Relaxed structures from a DFT study of an adlayer of HCOO on Ir(111)

They can include metastable forms and reference structures, such as a clean host or a free molecule. Learned potentials proposed many of the starting structures, and made any amorphous part.

A slab (C5H5Ir96O10), relaxed in rev-vdW-DF2 with the first 64 atoms held:
116
Lattice="10.9144 0 0 -5.4572 9.4522 0 0 0 27.5" pbc="T T F"
Ir 1.364 0.788 6
Ir 4.093 0.788 6
Ir 6.822 0.788 6
Ir 9.55 0.788 6
Ir 0 3.151 6
Ir 2.729 3.151 6
Ir 5.457 3.151 6
Ir 8.186 3.151 6
Ir -1.364 5.514 6
Ir 1.364 5.514 6
Ir 4.093 5.514 6
Ir 6.822 5.514 6
Ir -2.729 7.877 6
Ir 0 7.877 6
Ir 2.729 7.877 6
Ir 5.457 7.877 6
Ir 0 0 8.228
Ir 2.729 0 8.228
Ir 5.457 0 8.228
Ir 8.186 0 8.228
Ir -1.364 2.363 8.228
Ir 1.364 2.363 8.228
Ir 4.093 2.363 8.228
Ir 6.822 2.363 8.228
Ir -2.729 4.726 8.228
Ir 0 4.726 8.228
Ir 2.729 4.726 8.228
Ir 5.457 4.726 8.228
Ir -4.093 7.089 8.228
Ir -1.364 7.089 8.228
Ir 1.364 7.089 8.228
Ir 4.093 7.089 8.228
Ir 0 1.575 10.456
Ir 2.729 1.575 10.456
Ir 5.457 1.575 10.456
Ir 8.186 1.575 10.456
Ir -1.364 3.938 10.456
Ir 1.364 3.938 10.456
Ir 4.093 3.938 10.456
Ir 6.822 3.938 10.456
Ir -2.729 6.301 10.456
Ir 0 6.301 10.456
Ir 2.729 6.301 10.456
Ir 5.457 6.301 10.456
Ir -4.093 8.665 10.456
Ir -1.364 8.665 10.456
Ir 1.364 8.665 10.456
Ir 4.093 8.665 10.456
Ir 1.364 0.788 12.684
Ir 4.093 0.788 12.684
Ir 6.822 0.788 12.684
Ir 9.55 0.788 12.684
Ir 0 3.151 12.684
Ir 2.729 3.151 12.684
Ir 5.457 3.151 12.684
Ir 8.186 3.151 12.684
Ir -1.364 5.514 12.684
Ir 1.364 5.514 12.684
Ir 4.093 5.514 12.684
Ir 6.822 5.514 12.684
Ir -2.729 7.877 12.684
Ir 0 7.877 12.684
Ir 2.729 7.877 12.684
Ir 5.457 7.877 12.684
Ir 2.726 0 14.893
Ir 4.105 2.345 14.928
Ir 6.831 2.344 14.928
Ir -1.355 2.355 14.902
Ir 1.372 2.358 14.947
Ir 0.023 4.714 14.883
Ir 2.734 4.72 14.906
Ir 5.462 4.744 14.899
Ir 8.185 4.725 14.866
Ir -1.359 7.088 14.859
Ir 1.384 7.096 14.919
Ir 4.085 7.087 14.94
Ir 6.808 7.101 14.922
Ir -5.454 9.449 14.948
Ir 0.017 9.451 14.899
Ir 2.741 9.443 14.961
Ir 4.139 3.923 17.042
Ir -1.382 3.986 17.038
Ir -0.039 6.303 17.035
Ir -1.352 8.613 17.02
Ir -0.014 1.602 17.107
Ir 2.755 1.57 17.11
Ir 5.47 1.574 17.123
Ir 8.213 1.607 17.113
Ir 1.357 3.95 17.108
Ir 6.839 3.957 17.05
Ir -2.7 6.283 17.053
Ir 2.703 6.264 17.113
Ir 5.481 6.275 17.127
Ir 4.109 8.63 17.121
Ir -4.036 8.661 17.108
Ir 1.345 8.651 17.124
O 2.693 1.398 19.198
O 5.561 1.363 19.214
O -0.206 1.665 19.201
O 8.431 1.679 19.213
O 1.415 4.104 19.212
O 2.556 6.076 19.215
O 5.39 6.459 19.218
O 4.223 8.423 19.2
O -3.838 8.836 19.213
O 1.196 8.806 19.218
C 2.151 0.401 19.752
C 6.112 0.363 19.76
C 9.573 1.673 19.758
C 1.98 5.091 19.763
C 4.807 7.444 19.756
H 2.155 0.409 20.858
H 6.11 0.366 20.865
H 9.58 1.689 20.863
H 1.963 5.1 20.869
H 4.807 7.454 20.86

A slab (C6H6Ir96O12), relaxed in rev-vdW-DF2 with the first 64 atoms held:
120
Lattice="10.9144 0 0 -5.4572 9.4522 0 0 0 27.5" pbc="T T F"
Ir 1.364 0.788 6
Ir 4.093 0.788 6
Ir 6.822 0.788 6
Ir 9.55 0.788 6
Ir 0 3.151 6
Ir 2.729 3.151 6
Ir 5.457 3.151 6
Ir 8.186 3.151 6
Ir -1.364 5.514 6
Ir 1.364 5.514 6
Ir 4.093 5.514 6
Ir 6.822 5.514 6
Ir -2.729 7.877 6
Ir 0 7.877 6
Ir 2.729 7.877 6
Ir 5.457 7.877 6
Ir 0 0 8.228
Ir 2.729 0 8.228
Ir 5.457 0 8.228
Ir 8.186 0 8.228
Ir -1.364 2.363 8.228
Ir 1.364 2.363 8.228
Ir 4.093 2.363 8.228
Ir 6.822 2.363 8.228
Ir -2.729 4.726 8.228
Ir 0 4.726 8.228
Ir 2.729 4.726 8.228
Ir 5.457 4.726 8.228
Ir -4.093 7.089 8.228
Ir -1.364 7.089 8.228
Ir 1.364 7.089 8.228
Ir 4.093 7.089 8.228
Ir 0 1.575 10.456
Ir 2.729 1.575 10.456
Ir 5.457 1.575 10.456
Ir 8.186 1.575 10.456
Ir -1.364 3.938 10.456
Ir 1.364 3.938 10.456
Ir 4.093 3.938 10.456
Ir 6.822 3.938 10.456
Ir -2.729 6.301 10.456
Ir 0 6.301 10.456
Ir 2.729 6.301 10.456
Ir 5.457 6.301 10.456
Ir -4.093 8.665 10.456
Ir -1.364 8.665 10.456
Ir 1.364 8.665 10.456
Ir 4.093 8.665 10.456
Ir 1.364 0.788 12.684
Ir 4.093 0.788 12.684
Ir 6.822 0.788 12.684
Ir 9.55 0.788 12.684
Ir 0 3.151 12.684
Ir 2.729 3.151 12.684
Ir 5.457 3.151 12.684
Ir 8.186 3.151 12.684
Ir -1.364 5.514 12.684
Ir 1.364 5.514 12.684
Ir 4.093 5.514 12.684
Ir 6.822 5.514 12.684
Ir -2.729 7.877 12.684
Ir 0 7.877 12.684
Ir 2.729 7.877 12.684
Ir 5.457 7.877 12.684
Ir 5.47 0.01 14.929
Ir 1.364 2.333 14.922
Ir 4.094 2.34 14.914
Ir -1.357 2.368 14.929
Ir 6.839 2.352 14.931
Ir -0.013 4.713 14.876
Ir 2.732 4.716 14.855
Ir 5.476 4.731 14.909
Ir 8.175 4.722 14.93
Ir -1.37 7.09 14.907
Ir 1.369 7.105 14.872
Ir 4.109 7.092 14.898
Ir -5.444 9.443 14.945
Ir -2.708 9.435 14.938
Ir 2.745 9.446 14.945
Ir -4.082 7.089 14.957
Ir 1.389 3.954 17.046
Ir 4.048 3.957 17.026
Ir 0.057 6.269 17.009
Ir 2.711 6.253 17.029
Ir -0.004 1.598 17.107
Ir 2.732 1.592 17.121
Ir 5.456 1.604 17.101
Ir 8.213 1.56 17.1
Ir 6.792 3.929 17.1
Ir -1.335 3.974 17.109
Ir -2.699 6.294 17.111
Ir 5.44 6.28 17.116
Ir -1.302 8.632 17.108
Ir 1.387 8.624 17.108
Ir 4.102 8.611 17.109
Ir -4.05 8.671 17.114
O 2.636 1.412 19.207
O 8.408 1.544 19.187
O -0.231 1.612 19.197
O 5.511 1.806 19.198
O 6.629 3.79 19.197
O -1.391 4.22 19.219
O -2.59 6.158 19.194
O 5.308 6.405 19.211
O 4.164 8.377 19.203
O -1.053 8.576 19.203
O 1.226 8.562 19.206
O -3.908 8.855 19.193
C 2.096 0.404 19.745
C 9.544 1.574 19.741
C 6.064 2.801 19.747
C -2.004 5.191 19.754
C 4.739 7.393 19.755
C 0.087 8.578 19.753
H 9.539 1.566 20.847
H 2.098 0.395 20.85
H 6.035 2.817 20.852
H -2.011 5.204 20.86
H 4.73 7.393 20.86
H 0.085 8.572 20.859

A slab (C6H6Ir96O12), relaxed in rev-vdW-DF2 with the first 64 atoms held:
120
Lattice="10.9144 0 0 -5.4572 9.4522 0 0 0 27.5" pbc="T T F"
Ir 1.364 0.788 6
Ir 4.093 0.788 6
Ir 6.822 0.788 6
Ir 9.55 0.788 6
Ir 0 3.151 6
Ir 2.729 3.151 6
Ir 5.457 3.151 6
Ir 8.186 3.151 6
Ir -1.364 5.514 6
Ir 1.364 5.514 6
Ir 4.093 5.514 6
Ir 6.822 5.514 6
Ir -2.729 7.877 6
Ir 0 7.877 6
Ir 2.729 7.877 6
Ir 5.457 7.877 6
Ir 0 0 8.228
Ir 2.729 0 8.228
Ir 5.457 0 8.228
Ir 8.186 0 8.228
Ir -1.364 2.363 8.228
Ir 1.364 2.363 8.228
Ir 4.093 2.363 8.228
Ir 6.822 2.363 8.228
Ir -2.729 4.726 8.228
Ir 0 4.726 8.228
Ir 2.729 4.726 8.228
Ir 5.457 4.726 8.228
Ir -4.093 7.089 8.228
Ir -1.364 7.089 8.228
Ir 1.364 7.089 8.228
Ir 4.093 7.089 8.228
Ir 0 1.575 10.456
Ir 2.729 1.575 10.456
Ir 5.457 1.575 10.456
Ir 8.186 1.575 10.456
Ir -1.364 3.938 10.456
Ir 1.364 3.938 10.456
Ir 4.093 3.938 10.456
Ir 6.822 3.938 10.456
Ir -2.729 6.301 10.456
Ir 0 6.301 10.456
Ir 2.729 6.301 10.456
Ir 5.457 6.301 10.456
Ir -4.093 8.665 10.456
Ir -1.364 8.665 10.456
Ir 1.364 8.665 10.456
Ir 4.093 8.665 10.456
Ir 1.364 0.788 12.684
Ir 4.093 0.788 12.684
Ir 6.822 0.788 12.684
Ir 9.55 0.788 12.684
Ir 0 3.151 12.684
Ir 2.729 3.151 12.684
Ir 5.457 3.151 12.684
Ir 8.186 3.151 12.684
Ir -1.364 5.514 12.684
Ir 1.364 5.514 12.684
Ir 4.093 5.514 12.684
Ir 6.822 5.514 12.684
Ir -2.729 7.877 12.684
Ir 0 7.877 12.684
Ir 2.729 7.877 12.684
Ir 5.457 7.877 12.684
Ir 2.728 0.002 14.884
Ir 10.912 0.001 14.939
Ir 6.83 2.341 14.927
Ir -1.356 2.372 14.932
Ir 1.37 2.355 14.943
Ir 4.096 2.353 14.944
Ir -2.714 4.711 14.88
Ir 0.027 4.716 14.932
Ir 2.732 4.731 14.932
Ir 5.443 4.702 14.893
Ir -4.093 7.1 14.879
Ir -1.342 7.074 14.875
Ir 1.372 7.089 14.944
Ir 4.091 7.093 14.899
Ir 2.736 9.449 14.94
Ir 0.01 9.451 14.892
Ir 6.827 3.962 17.044
Ir -2.751 6.303 17.022
Ir 5.505 6.269 17.028
Ir -1.369 8.623 17.009
Ir 2.737 1.514 17.099
Ir -0.011 1.58 17.103
Ir 5.472 1.568 17.113
Ir 8.204 1.602 17.111
Ir 1.403 3.927 17.107
Ir 4.127 3.94 17.119
Ir -1.378 3.986 17.108
Ir -0.021 6.311 17.109
Ir 2.753 6.319 17.101
Ir -4.071 8.624 17.107
Ir 4.115 8.624 17.101
Ir 1.334 8.674 17.109
O 2.677 1.254 19.198
O 5.536 1.39 19.201
O -0.208 1.595 19.19
O 8.428 1.626 19.201
O 1.634 3.903 19.189
O 3.919 3.89 19.202
O -1.319 4.239 19.215
O -0.165 6.206 19.207
O 2.859 6.491 19.197
O 4.068 8.418 19.2
O -3.913 8.725 19.212
O 1.171 8.84 19.206
C 9.57 1.614 19.745
C 2.776 3.883 19.741
C 3.456 7.457 19.749
C 2.108 0.268 19.751
C 6.084 0.394 19.75
C -0.74 5.225 19.758
H 9.576 1.621 20.85
H 2.769 3.856 20.845
H 2.119 0.271 20.857
H 6.08 0.395 20.856
H -0.755 5.238 20.864
H 3.452 7.457 20.855

A slab (C6H6Ir96O12), relaxed in rev-vdW-DF2 with the first 64 atoms held:
120
Lattice="10.9144 0 0 -5.4572 9.4522 0 0 0 27.5" pbc="T T F"
Ir 1.364 0.788 6
Ir 4.093 0.788 6
Ir 6.822 0.788 6
Ir 9.55 0.788 6
Ir 0 3.151 6
Ir 2.729 3.151 6
Ir 5.457 3.151 6
Ir 8.186 3.151 6
Ir -1.364 5.514 6
Ir 1.364 5.514 6
Ir 4.093 5.514 6
Ir 6.822 5.514 6
Ir -2.729 7.877 6
Ir 0 7.877 6
Ir 2.729 7.877 6
Ir 5.457 7.877 6
Ir 0 0 8.228
Ir 2.729 0 8.228
Ir 5.457 0 8.228
Ir 8.186 0 8.228
Ir -1.364 2.363 8.228
Ir 1.364 2.363 8.228
Ir 4.093 2.363 8.228
Ir 6.822 2.363 8.228
Ir -2.729 4.726 8.228
Ir 0 4.726 8.228
Ir 2.729 4.726 8.228
Ir 5.457 4.726 8.228
Ir -4.093 7.089 8.228
Ir -1.364 7.089 8.228
Ir 1.364 7.089 8.228
Ir 4.093 7.089 8.228
Ir 0 1.575 10.456
Ir 2.729 1.575 10.456
Ir 5.457 1.575 10.456
Ir 8.186 1.575 10.456
Ir -1.364 3.938 10.456
Ir 1.364 3.938 10.456
Ir 4.093 3.938 10.456
Ir 6.822 3.938 10.456
Ir -2.729 6.301 10.456
Ir 0 6.301 10.456
Ir 2.729 6.301 10.456
Ir 5.457 6.301 10.456
Ir -4.093 8.665 10.456
Ir -1.364 8.665 10.456
Ir 1.364 8.665 10.456
Ir 4.093 8.665 10.456
Ir 1.364 0.788 12.684
Ir 4.093 0.788 12.684
Ir 6.822 0.788 12.684
Ir 9.55 0.788 12.684
Ir 0 3.151 12.684
Ir 2.729 3.151 12.684
Ir 5.457 3.151 12.684
Ir 8.186 3.151 12.684
Ir -1.364 5.514 12.684
Ir 1.364 5.514 12.684
Ir 4.093 5.514 12.684
Ir 6.822 5.514 12.684
Ir -2.729 7.877 12.684
Ir 0 7.877 12.684
Ir 2.729 7.877 12.684
Ir 5.457 7.877 12.684
Ir 5.479 0.008 14.912
Ir 1.36 2.342 14.921
Ir 4.098 2.342 14.911
Ir -1.355 2.375 14.932
Ir 6.842 2.353 14.932
Ir -0.014 4.732 14.918
Ir 2.729 4.714 14.854
Ir 5.477 4.726 14.907
Ir 8.175 4.721 14.935
Ir -1.361 7.074 14.907
Ir 1.367 7.094 14.886
Ir 4.11 7.095 14.892
Ir -5.448 9.447 14.942
Ir -2.724 9.444 14.895
Ir 2.746 9.448 14.944
Ir -4.084 7.086 14.952
Ir 1.398 3.946 17.047
Ir 4.05 3.951 17.027
Ir 2.739 6.249 17.015
Ir -1.341 8.661 17.02
Ir 0.001 1.598 17.108
Ir 2.739 1.581 17.117
Ir 5.45 1.572 17.108
Ir 8.216 1.556 17.104
Ir 6.783 3.919 17.102
Ir -1.348 3.972 17.111
Ir -2.707 6.307 17.117
Ir 0.051 6.311 17.105
Ir 5.444 6.278 17.113
Ir 1.368 8.648 17.104
Ir 4.105 8.61 17.106
Ir -4.042 8.672 17.111
O 2.674 1.394 19.215
O 8.419 1.529 19.186
O -0.218 1.606 19.199
O 5.511 1.75 19.198
O 6.6 3.755 19.196
O -1.457 4.184 19.202
O -2.615 6.15 19.199
O 5.325 6.397 19.208
O 0.228 6.495 19.227
O 4.182 8.37 19.206
O 1.29 8.511 19.203
O -3.859 8.833 19.208
C 9.555 1.565 19.742
C 6.051 2.753 19.744
C -2.044 5.165 19.748
C 2.137 0.388 19.757
C 4.764 7.388 19.755
C 0.765 7.509 19.763
H 9.547 1.558 20.847
H 6.028 2.766 20.85
H 2.147 0.379 20.863
H -2.054 5.164 20.853
H 4.768 7.39 20.861
H 0.776 7.519 20.869

A slab (C6H6Ir96O12), relaxed in rev-vdW-DF2 with the first 64 atoms held:
120
Lattice="10.9144 0 0 -5.4572 9.4522 0 0 0 27.5" pbc="T T F"
Ir 1.364 0.788 6
Ir 4.093 0.788 6
Ir 6.822 0.788 6
Ir 9.55 0.788 6
Ir 0 3.151 6
Ir 2.729 3.151 6
Ir 5.457 3.151 6
Ir 8.186 3.151 6
Ir -1.364 5.514 6
Ir 1.364 5.514 6
Ir 4.093 5.514 6
Ir 6.822 5.514 6
Ir -2.729 7.877 6
Ir 0 7.877 6
Ir 2.729 7.877 6
Ir 5.457 7.877 6
Ir 0 0 8.228
Ir 2.729 0 8.228
Ir 5.457 0 8.228
Ir 8.186 0 8.228
Ir -1.364 2.363 8.228
Ir 1.364 2.363 8.228
Ir 4.093 2.363 8.228
Ir 6.822 2.363 8.228
Ir -2.729 4.726 8.228
Ir 0 4.726 8.228
Ir 2.729 4.726 8.228
Ir 5.457 4.726 8.228
Ir -4.093 7.089 8.228
Ir -1.364 7.089 8.228
Ir 1.364 7.089 8.228
Ir 4.093 7.089 8.228
Ir 0 1.575 10.456
Ir 2.729 1.575 10.456
Ir 5.457 1.575 10.456
Ir 8.186 1.575 10.456
Ir -1.364 3.938 10.456
Ir 1.364 3.938 10.456
Ir 4.093 3.938 10.456
Ir 6.822 3.938 10.456
Ir -2.729 6.301 10.456
Ir 0 6.301 10.456
Ir 2.729 6.301 10.456
Ir 5.457 6.301 10.456
Ir -4.093 8.665 10.456
Ir -1.364 8.665 10.456
Ir 1.364 8.665 10.456
Ir 4.093 8.665 10.456
Ir 1.364 0.788 12.684
Ir 4.093 0.788 12.684
Ir 6.822 0.788 12.684
Ir 9.55 0.788 12.684
Ir 0 3.151 12.684
Ir 2.729 3.151 12.684
Ir 5.457 3.151 12.684
Ir 8.186 3.151 12.684
Ir -1.364 5.514 12.684
Ir 1.364 5.514 12.684
Ir 4.093 5.514 12.684
Ir 6.822 5.514 12.684
Ir -2.729 7.877 12.684
Ir 0 7.877 12.684
Ir 2.729 7.877 12.684
Ir 5.457 7.877 12.684
Ir 2.719 0 14.921
Ir 5.454 0.001 14.853
Ir 8.197 0.001 14.885
Ir -1.369 2.372 14.915
Ir 1.368 2.362 14.893
Ir 4.084 2.37 14.909
Ir 6.834 2.374 14.908
Ir 0.016 4.718 14.946
Ir 2.74 4.722 14.948
Ir 5.461 4.74 14.932
Ir 8.184 4.713 14.93
Ir -4.067 7.078 14.935
Ir -1.354 7.06 14.92
Ir 1.379 7.074 14.891
Ir 4.104 7.09 14.943
Ir 5.464 9.435 14.904
Ir 5.462 1.521 17.03
Ir 0.004 1.566 17.02
Ir -1.332 8.674 17.043
Ir 1.329 8.69 17.016
Ir 2.743 1.55 17.114
Ir 8.183 1.563 17.108
Ir -1.349 3.918 17.11
Ir 1.381 3.892 17.114
Ir 4.125 3.923 17.105
Ir 6.806 3.909 17.102
Ir -2.675 6.289 17.109
Ir 0.045 6.331 17.111
Ir 2.732 6.316 17.104
Ir 5.471 6.332 17.107
Ir -4.073 8.666 17.111
Ir 4.065 8.694 17.102
O 8.228 1.411 19.214
O 2.588 1.68 19.214
O 1.44 3.654 19.207
O 6.603 3.842 19.197
O 4.329 3.912 19.198
O -1.434 4.085 19.192
O -2.53 6.088 19.196
O 2.576 6.342 19.195
O 0.297 6.398 19.216
O 5.573 6.536 19.188
O -4.167 8.494 19.201
O 3.926 8.899 19.215
C 5.467 3.884 19.748
C -1.979 5.084 19.74
C 6.16 7.514 19.74
C 8.804 0.429 19.763
C 2.008 2.663 19.756
C 1.443 6.359 19.753
H -1.972 5.086 20.845
H 6.154 7.509 20.845
H 8.799 0.428 20.87
H 1.983 2.653 20.862
H 5.466 3.879 20.854
H 1.454 6.354 20.859

A slab (C7H7Ir96O14), relaxed in rev-vdW-DF2 with the first 64 atoms held:
124
Lattice="10.9144 0 0 -5.4572 9.4522 0 0 0 27.5" pbc="T T F"
Ir 1.364 0.788 6
Ir 4.093 0.788 6
Ir 6.822 0.788 6
Ir 9.55 0.788 6
Ir 0 3.151 6
Ir 2.729 3.151 6
Ir 5.457 3.151 6
Ir 8.186 3.151 6
Ir -1.364 5.514 6
Ir 1.364 5.514 6
Ir 4.093 5.514 6
Ir 6.822 5.514 6
Ir -2.729 7.877 6
Ir 0 7.877 6
Ir 2.729 7.877 6
Ir 5.457 7.877 6
Ir 0 0 8.228
Ir 2.729 0 8.228
Ir 5.457 0 8.228
Ir 8.186 0 8.228
Ir -1.364 2.363 8.228
Ir 1.364 2.363 8.228
Ir 4.093 2.363 8.228
Ir 6.822 2.363 8.228
Ir -2.729 4.726 8.228
Ir 0 4.726 8.228
Ir 2.729 4.726 8.228
Ir 5.457 4.726 8.228
Ir -4.093 7.089 8.228
Ir -1.364 7.089 8.228
Ir 1.364 7.089 8.228
Ir 4.093 7.089 8.228
Ir 0 1.575 10.456
Ir 2.729 1.575 10.456
Ir 5.457 1.575 10.456
Ir 8.186 1.575 10.456
Ir -1.364 3.938 10.456
Ir 1.364 3.938 10.456
Ir 4.093 3.938 10.456
Ir 6.822 3.938 10.456
Ir -2.729 6.301 10.456
Ir 0 6.301 10.456
Ir 2.729 6.301 10.456
Ir 5.457 6.301 10.456
Ir -4.093 8.665 10.456
Ir -1.364 8.665 10.456
Ir 1.364 8.665 10.456
Ir 4.093 8.665 10.456
Ir 1.364 0.788 12.684
Ir 4.093 0.788 12.684
Ir 6.822 0.788 12.684
Ir 9.55 0.788 12.684
Ir 0 3.151 12.684
Ir 2.729 3.151 12.684
Ir 5.457 3.151 12.684
Ir 8.186 3.151 12.684
Ir -1.364 5.514 12.684
Ir 1.364 5.514 12.684
Ir 4.093 5.514 12.684
Ir 6.822 5.514 12.684
Ir -2.729 7.877 12.684
Ir 0 7.877 12.684
Ir 2.729 7.877 12.684
Ir 5.457 7.877 12.684
Ir 2.72 0 14.895
Ir 8.2 0.002 14.936
Ir -1.355 2.362 14.936
Ir 1.363 2.361 14.938
Ir 4.089 2.363 14.881
Ir 6.837 2.368 14.885
Ir -2.719 4.723 14.946
Ir 0.008 4.737 14.928
Ir 2.732 4.716 14.937
Ir 5.461 4.72 14.938
Ir -1.361 7.068 14.895
Ir 1.39 7.079 14.923
Ir 4.099 7.096 14.928
Ir 6.817 7.069 14.924
Ir -5.44 9.445 14.928
Ir 0.021 9.437 14.863
Ir 5.458 1.538 17.003
Ir -1.342 8.688 17
Ir 0.014 1.544 17.101
Ir 2.76 1.551 17.099
Ir 8.154 1.588 17.102
Ir -1.336 3.949 17.106
Ir 1.357 3.939 17.102
Ir 4.103 3.878 17.097
Ir 6.827 3.918 17.103
Ir -2.712 6.308 17.102
Ir 0.011 6.348 17.103
Ir 2.758 6.289 17.1
Ir 5.448 6.281 17.1
Ir -4.041 8.639 17.1
Ir 1.352 8.679 17.102
Ir 4.1 8.684 17.099
O -0.073 1.353 19.189
O 2.916 1.64 19.203
O 7.981 1.756 19.203
O 4.038 3.625 19.2
O 6.886 3.755 19.19
O -1.123 3.988 19.189
O 1.155 3.955 19.191
O 5.245 6.235 19.185
O 2.967 6.269 19.188
O -2.769 6.471 19.19
O 0.085 6.596 19.203
O -3.862 8.471 19.199
O 1.203 8.584 19.205
O 4.19 8.867 19.187
C 10.242 0.385 19.737
C 3.471 2.636 19.748
C 7.437 2.763 19.744
C 0.015 3.977 19.739
C 4.106 6.243 19.735
C -3.321 7.463 19.742
C 0.649 7.587 19.751
H 10.236 0.388 20.843
H 7.432 2.769 20.85
H 0.013 3.989 20.844
H 4.108 6.222 20.84
H -3.317 7.459 20.848
H 3.476 2.636 20.854
H 0.637 7.592 20.857

A slab (C7H7Ir96O14), relaxed in rev-vdW-DF2 with the first 64 atoms held:
124
Lattice="10.9144 0 0 -5.4572 9.4522 0 0 0 27.5" pbc="T T F"
Ir 1.364 0.788 6
Ir 4.093 0.788 6
Ir 6.822 0.788 6
Ir 9.55 0.788 6
Ir 0 3.151 6
Ir 2.729 3.151 6
Ir 5.457 3.151 6
Ir 8.186 3.151 6
Ir -1.364 5.514 6
Ir 1.364 5.514 6
Ir 4.093 5.514 6
Ir 6.822 5.514 6
Ir -2.729 7.877 6
Ir 0 7.877 6
Ir 2.729 7.877 6
Ir 5.457 7.877 6
Ir 0 0 8.228
Ir 2.729 0 8.228
Ir 5.457 0 8.228
Ir 8.186 0 8.228
Ir -1.364 2.363 8.228
Ir 1.364 2.363 8.228
Ir 4.093 2.363 8.228
Ir 6.822 2.363 8.228
Ir -2.729 4.726 8.228
Ir 0 4.726 8.228
Ir 2.729 4.726 8.228
Ir 5.457 4.726 8.228
Ir -4.093 7.089 8.228
Ir -1.364 7.089 8.228
Ir 1.364 7.089 8.228
Ir 4.093 7.089 8.228
Ir 0 1.575 10.456
Ir 2.729 1.575 10.456
Ir 5.457 1.575 10.456
Ir 8.186 1.575 10.456
Ir -1.364 3.938 10.456
Ir 1.364 3.938 10.456
Ir 4.093 3.938 10.456
Ir 6.822 3.938 10.456
Ir -2.729 6.301 10.456
Ir 0 6.301 10.456
Ir 2.729 6.301 10.456
Ir 5.457 6.301 10.456
Ir -4.093 8.665 10.456
Ir -1.364 8.665 10.456
Ir 1.364 8.665 10.456
Ir 4.093 8.665 10.456
Ir 1.364 0.788 12.684
Ir 4.093 0.788 12.684
Ir 6.822 0.788 12.684
Ir 9.55 0.788 12.684
Ir 0 3.151 12.684
Ir 2.729 3.151 12.684
Ir 5.457 3.151 12.684
Ir 8.186 3.151 12.684
Ir -1.364 5.514 12.684
Ir 1.364 5.514 12.684
Ir 4.093 5.514 12.684
Ir 6.822 5.514 12.684
Ir -2.729 7.877 12.684
Ir 0 7.877 12.684
Ir 2.729 7.877 12.684
Ir 5.457 7.877 12.684
Ir 5.453 0.001 14.88
Ir 8.196 0.004 14.876
Ir 1.372 2.361 14.884
Ir 4.097 2.36 14.932
Ir 6.819 2.364 14.934
Ir 9.541 2.375 14.904
Ir 0.011 4.721 14.934
Ir 2.743 4.72 14.94
Ir 5.459 4.737 14.93
Ir 8.181 4.714 14.925
Ir -4.067 7.079 14.931
Ir -1.353 7.077 14.937
Ir 1.377 7.074 14.881
Ir 4.107 7.089 14.933
Ir -5.447 9.433 14.898
Ir -2.723 9.445 14.937
Ir -0.001 1.57 17.008
Ir 1.376 8.662 16.992
Ir 5.468 1.524 17.097
Ir 2.703 1.572 17.099
Ir 8.202 1.565 17.1
Ir -1.351 3.92 17.1
Ir 1.374 3.903 17.102
Ir 4.118 3.938 17.103
Ir 6.807 3.921 17.1
Ir -2.685 6.277 17.102
Ir 0.054 6.313 17.099
Ir 2.738 6.312 17.099
Ir 5.47 6.334 17.103
Ir -4.094 8.668 17.104
Ir -1.344 8.659 17.096
Ir 4.071 8.694 17.098
O 5.401 1.274 19.204
O 8.284 1.439 19.199
O 2.532 1.703 19.201
O 1.418 3.689 19.201
O 4.322 3.947 19.189
O 6.599 3.886 19.185
O -1.436 4.088 19.186
O -2.533 6.09 19.183
O 2.586 6.346 19.192
O 0.307 6.376 19.2
O 5.573 6.544 19.186
O -4.179 8.508 19.19
O -1.239 8.777 19.186
O 3.926 8.896 19.216
C 4.794 0.301 19.741
C 5.463 3.916 19.736
C -1.981 5.09 19.73
C 1.45 6.35 19.743
C 6.159 7.524 19.734
C 8.834 0.448 19.755
C 1.971 2.694 19.75
H 4.779 0.297 20.848
H 5.465 3.912 20.841
H -1.973 5.097 20.835
H 1.453 6.346 20.85
H 6.16 7.52 20.84
H 8.834 0.46 20.863
H 1.95 2.683 20.856
